Relaxed crystal structures

MgWO4 (P2/c), relaxed in HSE06:
{"group": "P2/c", "cell": {"a": 4.69, "b": 5.685, "c": 4.917, "beta": 90.67}, "sites": [["Mg", "2e", 0, 0.1728, 0.25], ["W", "2f", 0.5, 0.6818, 0.25], ["O", "4g", 0.2438, 0.1247, 0.6007], ["O", "4g", 0.2857, 0.3927, 0.0628]]}

Ba9Nb10O30 (P-1), relaxed in HSE06:
{"group": "P-1", "cell": {"a": 9.084, "b": 9.085, "c": 9.092, "alpha": 101.52, "beta": 113.59, "gamma": 89.98}, "sites": [["Ba", "1a", 0, 0, 0], ["Ba", "2i", 0.1976, 0.1047, 0.4996], ["Ba", "2i", 0.1982, 0.5988, 0.9948], ["Ba", "2i", 0.3949, 0.6975, 0.4991], ["Ba", "2i", 0.3993, 0.1999, 0.0008], ["Nb", "2i", 0.0012, 0.2528, 0.7464], ["Nb", "2i", 0.1967, 0.8454, 0.7452], ["Nb", "2i", 0.197, 0.3525, 0.2534], ["Nb", "2i", 0.3945, 0.4512, 0.7469], ["Nb", "2i", 0.4008, 0.9499, 0.2499], ["O", "1e", 0.5, 0.5, 0], ["O", "1f", 0.5, 0, 0.5], ["O", "2i", 0.0033, 0.2482, 0.2474], ["O", "2i", 0.0998, 0.0499, 0.7496], ["O", "2i", 0.1007, 0.3003, 0.0001], ["O", "2i", 0.0995, 0.8035, 0.4981], ["O", "2i", 0.1022, 0.5511, 0.2466], ["O", "2i", 0.2009, 0.8511, 0.25], ["O", "2i", 0.2034, 0.3485, 0.7535], ["O", "2i", 0.3009, 0.15, 0.2507], ["O", "2i", 0.2999, 0.9003, 1.0009], ["O", "2i", 0.3051, 0.3999, 0.5004], ["O", "2i", 0.3037, 0.6523, 0.7527], ["O", "2i", 0.3994, 0.4492, 0.2495], ["O", "2i", 0.4018, 0.9512, 0.7491], ["O", "2i", 0.4993, 0.7506, 0.2499]]}

Sr14Nb6O29 (P1), relaxed in HSE06:
{"group": "P1", "cell": {"a": 5.998, "b": 6.054, "c": 24.379, "alpha": 87.3, "beta": 85.93, "gamma": 60.02}, "sites": [["Sr", "1a", 0, 0, 0], ["Sr", "1a", 0.0079, 0.0233, 0.8584], ["Sr", "1a", 0.1412, 1.0647, 0.5357], ["Sr", "1a", 0.2169, 1.0367, 0.3913], ["Sr", "1a", 0.3553, 0.3465, 0.7605], ["Sr", "1a", 0.351, 0.3165, 0.0275], ["Sr", "1a", 0.4862, 0.3766, 0.6137], ["Sr", "1a", 0.4939, 0.4027, 0.4699], ["Sr", "1a", 0.6455, 0.8564, 0.2339], ["Sr", "1a", 0.7108, 0.6605, 0.7846], ["Sr", "1a", 0.664, 0.6822, 0.9264], ["Sr", "1a", 0.7844, 0.7466, 0.6385], ["Sr", "1a", 0.8985, 0.6972, 0.3783], ["Sr", "1a", 1.0245, 0.1205, 0.1613], ["Nb", "1a", 0.1531, 0.9601, 0.6984], ["Nb", "1a", 0.3384, 0.3504, 0.8934], ["Nb", "1a", 0.3557, 0.4814, 0.1899], ["Nb", "1a", 0.6438, 0.6375, 0.0821], ["Nb", "1a", 0.5718, 0.3736, 0.31], ["Nb", "1a", 0.8283, 0.726, 0.5062], ["O", "1a", 0.0379, 0.435, 0.8502], ["O", "1a", 0.0287, 0.7275, 0.1712], ["O", "1a", 0.1067, 0.637, 0.9415], ["O", "1a", 0.0694, 0.4116, 0.4594], ["O", "1a", 0.1261, 0.6412, 0.5514], ["O", "1a", 0.0196, 0.1678, 0.7597], ["O", "1a", 0.3776, 0.1095, 0.6775], ["O", "1a", 0.2729, 0.1114, 0.9407], ["O", "1a", 0.5406, 0.348, 0.122], ["O", "1a", 0.2582, 0.2514, 0.2145], ["O", "1a", 0.3436, 0.6617, 0.2613], ["O", "1a", 0.4145, 0.5821, 0.8435], ["O", "1a", 0.3499, 0.5753, 0.3696], ["O", "1a", 0.4174, 0.6757, 0.0307], ["O", "1a", 0.4813, 0.6347, 0.6975], ["O", "1a", 0.571, 0.0508, 0.8422], ["O", "1a", 0.5503, 0.7955, 0.4561], ["O", "1a", 0.5688, 1.0691, 0.3302], ["O", "1a", 0.6468, 0.2676, 0.9367], ["O", "1a", 0.5884, 1.0261, 0.5508], ["O", "1a", 0.4927, 0.7644, 0.1526], ["O", "1a", 0.6983, 0.2423, 0.2331], ["O", "1a", 0.7108, 0.8803, 0.0503], ["O", "1a", 0.7352, 0.5093, 0.5534], ["O", "1a", 0.9636, 0.3369, 0.0692], ["O", "1a", 0.8627, 0.3673, 0.3311], ["O", "1a", 1.0006, 0.7424, 0.7214], ["O", "1a", 0.9634, 0.0668, 0.6358], ["O", "1a", 0.9199, 0.9528, 0.4567]]}

Sr14Nb6O29 (P1), relaxed in HSE06:
{"group": "P1", "cell": {"a": 10.161, "b": 10.174, "c": 8.483, "alpha": 65.25, "beta": 65.86, "gamma": 80.42}, "sites": [["Nb", "1a", 0, 0, 0], ["Nb", "1a", 0.3988, 0.7879, 0.3558], ["Nb", "1a", 0.7885, 0.6073, 0.761], ["Nb", "1a", 0.1975, 0.3981, 0.1749], ["Nb", "1a", 0.601, 0.216, 0.5425], ["Nb", "1a", -0.0146, 0.0108, 0.4517], ["Sr", "1a", 0.3463, 0.8269, 0.882], ["Sr", "1a", 0.8146, 0.6581, 0.2185], ["Sr", "1a", 0.1789, 0.3545, 0.6868], ["Sr", "1a", 0.6556, 0.1681, 0.0533], ["Sr", "1a", 0.3279, 0.1204, 0.0244], ["Sr", "1a", 0.658, 0.8847, 0.4725], ["Sr", "1a", 0.1106, 0.6746, 0.7839], ["Sr", "1a", 0.5077, 0.5001, 0.1899], ["Sr", "1a", 0.8809, 0.3457, 0.5769], ["Sr", "1a", 0.6936, 0.8903, 0.8774], ["Sr", "1a", 0.1024, 0.6887, 0.3268], ["Sr", "1a", 0.4947, 0.4993, 0.7649], ["Sr", "1a", 0.8921, 0.3411, 0.1159], ["Sr", "1a", 0.3107, 0.1083, 0.4789], ["O", "1a", 0.1971, 1.0709, 0.8356], ["O", "1a", 0.8044, -0.0623, 0.0697], ["O", "1a", -0.0628, 0.1976, 0.9011], ["O", "1a", 1.0672, 0.811, -0.0057], ["O", "1a", -0.0065, 0.9583, 0.239], ["O", "1a", 0.5647, 0.7081, 0.2371], ["O", "1a", 0.1296, 0.9317, 0.5386], ["O", "1a", 0.4638, 0.9867, 0.2635], ["O", "1a", 0.2711, 0.6228, 0.4908], ["O", "1a", 0.3999, 0.7625, 0.6023], ["O", "1a", 0.3108, 0.8572, 0.1717], ["O", "1a", 0.9778, 0.5288, 0.663], ["O", "1a", 0.5944, 0.6977, 0.8411], ["O", "1a", 0.8641, 0.8317, 0.5949], ["O", "1a", 0.6968, 0.4258, 0.9304], ["O", "1a", 0.8419, 0.6323, -0.0582], ["O", "1a", 0.7524, 0.6182, 0.5434], ["O", "1a", 0.3844, 0.2947, 0.1383], ["O", "1a", 0.0082, 0.4839, 0.2213], ["O", "1a", 0.2896, 0.5705, 0.1079], ["O", "1a", 0.0854, 0.1826, 0.2475], ["O", "1a", 0.1478, 0.3138, 0.4427], ["O", "1a", 0.2181, 0.4182, 0.9207], ["O", "1a", 0.8478, 0.1017, 0.596], ["O", "1a", 0.4322, 0.2942, 0.5089], ["O", "1a", 0.7133, 0.3916, 0.3865], ["O", "1a", 0.535, 0.0129, 0.6957], ["O", "1a", 0.5824, 0.2382, 0.7712], ["O", "1a", 0.697, 0.1534, 0.3312]]}

Sr14Nb6O29 (P1), no spin, relaxed in HSE06:
{"group": "P1", "cell": {"a": 10.161, "b": 10.174, "c": 8.483, "alpha": 65.25, "beta": 65.86, "gamma": 80.42}, "sites": [["Nb", "1a", 0, 0, 0], ["Nb", "1a", 0.3988, 0.7879, 0.3558], ["Nb", "1a", 0.7885, 0.6073, 0.761], ["Nb", "1a", 0.1975, 0.3981, 0.1749], ["Nb", "1a", 0.6009, 0.216, 0.5425], ["Nb", "1a", -0.0146, 0.0108, 0.4517], ["Sr", "1a", 0.3462, 0.8269, 0.882], ["Sr", "1a", 0.8146, 0.6582, 0.2185], ["Sr", "1a", 0.1789, 0.3545, 0.6868], ["Sr", "1a", 0.6556, 0.1681, 0.0533], ["Sr", "1a", 0.3279, 0.1204, 0.0244], ["Sr", "1a", 0.6579, 0.8846, 0.4725], ["Sr", "1a", 0.1106, 0.6746, 0.784], ["Sr", "1a", 0.5077, 0.5, 0.1899], ["Sr", "1a", 0.8809, 0.3457, 0.5769], ["Sr", "1a", 0.6936, 0.8903, 0.8774], ["Sr", "1a", 0.1024, 0.6887, 0.3268], ["Sr", "1a", 0.4946, 0.4993, 0.7649], ["Sr", "1a", 0.892, 0.3411, 0.1159], ["Sr", "1a", 0.3107, 0.1083, 0.4789], ["O", "1a", 0.0672, 0.811, 0.9943], ["O", "1a", 0.9372, 0.1976, -0.0989], ["O", "1a", 0.1971, 0.0709, 0.8356], ["O", "1a", 0.8044, 0.9377, 0.0696], ["O", "1a", -0.0065, 0.9583, 0.239], ["O", "1a", 0.5647, 0.7081, 0.2371], ["O", "1a", 0.1295, 0.9317, 0.5387], ["O", "1a", 0.4638, 0.9867, 0.2635], ["O", "1a", 0.2711, 0.6227, 0.4908], ["O", "1a", 0.3999, 0.7625, 0.6023], ["O", "1a", 0.3108, 0.8572, 0.1717], ["O", "1a", 0.9778, 0.5288, 0.663], ["O", "1a", 0.5944, 0.6977, 0.8411], ["O", "1a", 0.8641, 0.8318, 0.5948], ["O", "1a", 0.6968, 0.4258, 0.9304], ["O", "1a", 0.8419, 0.6324, -0.0582], ["O", "1a", 0.7524, 0.6182, 0.5434], ["O", "1a", 0.3844, 0.2947, 0.1384], ["O", "1a", 0.0082, 0.4839, 0.2212], ["O", "1a", 0.2896, 0.5705, 0.1079], ["O", "1a", 0.0854, 0.1826, 0.2475], ["O", "1a", 0.1478, 0.3138, 0.4427], ["O", "1a", 0.2181, 0.4182, 0.9207], ["O", "1a", 0.8477, 0.1017, 0.596], ["O", "1a", 0.4321, 0.2942, 0.5089], ["O", "1a", 0.7133, 0.3916, 0.3865], ["O", "1a", 0.535, 0.0129, 0.6957], ["O", "1a", 0.5824, 0.2382, 0.7712], ["O", "1a", 0.697, 0.1534, 0.3313]]}
